Relaxed structures: I4/mmm Ba3In2O6(001) on Fm-3m PbS(100)

1 cell of Ba3In2O6(001) on 1 of PbS(100), with [100] along [011]; the film is strained by +0.2% and +0.2% in the plane and −0.1% along its normal. The learned potential PET-MAD placed the film on the substrate, for up to three pairs of terminations. DFT then relaxed up to 6 Å on each side of the interface, with the rest of the substrate held and the rest of the film rigid, and the same atoms of each slab alone.

The interface (9 Ba, 6 In, 18 O, 8 Pb and 8 S atoms), relaxed in r2SCAN+rVV10:
49
Lattice="4.2033 0 0 0 4.2033 0 0 0 67.2" pbc="T T F"
S 0.006 0.008 6.921
Pb 2.106 2.104 6.875
S 2.107 2.099 9.652
Pb 0.003 4.201 9.696
S 0 0 12.805
Pb 2.102 2.102 12.805
Pb 0 0 15.777
S 2.102 2.102 15.777
S 0 0 18.749
Pb 2.102 2.102 18.749
Pb 0 0 21.721
S 2.102 2.102 21.721
S 4.203 0 24.722
Pb 2.101 2.102 24.674
S 2.101 2.103 27.607
Pb 4.199 0.005 27.719
O 4.196 0.006 30.289
Ba 2.097 2.11 30.646
In 4.197 0.008 32.363
O 2.096 0.008 32.756
O 4.197 2.11 32.756
Ba 2.095 2.11 34.557
O 2.094 0.008 36.359
O 4.199 2.11 36.358
In 4.195 0.008 36.75
Ba 2.094 2.11 38.493
O 4.196 0.008 38.831
O 2.094 2.109 41.038
Ba 4.196 0.008 41.376
In 2.094 2.109 43.119
O 2.096 0.007 43.511
O 4.196 2.111 43.51
Ba 4.197 0.008 45.316
O 2.097 0.008 47.121
O 4.195 2.11 47.122
In 2.094 2.11 47.513
Ba 4.196 0.008 49.256
O 2.094 2.11 49.594
O 4.196 0.008 51.801
Ba 2.094 2.11 52.139
In 4.196 0.007 53.882
O 2.094 0.009 54.273
O 4.198 2.109 54.273
Ba 2.094 2.109 56.084
O 2.095 0.007 57.891
O 4.195 2.111 57.892
In 4.197 0.01 58.288
Ba 2.097 2.107 60.022
O 4.191 0.013 60.345

The strained slab of I4/mmm Ba3In2O6(001) alone (9 Ba, 6 In and 18 O atoms), relaxed in r2SCAN+rVV10:
33
Lattice="4.2033 0 0 0 4.2033 0 0 0 43.2" pbc="T T F"
O 4.075 4.137 6.573
Ba 2.165 2.171 6.89
In 4.202 0.023 8.626
O 2.089 0.007 9.026
O 4.191 2.115 9.023
Ba 2.091 2.113 10.831
O 2.093 0.011 12.642
O 4.198 2.112 12.64
In 4.195 0.01 13.033
Ba 2.093 2.112 14.776
O 4.195 0.01 15.114
O 2.093 2.111 17.32
Ba 4.195 0.01 17.658
In 2.093 2.111 19.401
O 2.095 0.009 19.793
O 4.195 2.113 19.793
Ba 4.196 0.011 21.599
O 2.096 0.01 23.403
O 4.194 2.112 23.405
In 2.093 2.112 23.796
Ba 4.195 0.01 25.539
O 2.093 2.112 25.877
O 4.195 0.01 28.083
Ba 2.094 2.112 28.421
In 4.195 0.01 30.164
O 2.093 0.012 30.556
O 4.197 2.111 30.556
Ba 2.094 2.111 32.367
O 2.094 0.009 34.173
O 4.194 2.113 34.174
In 4.196 0.012 34.57
Ba 2.096 2.109 36.304
O 4.191 0.016 36.627
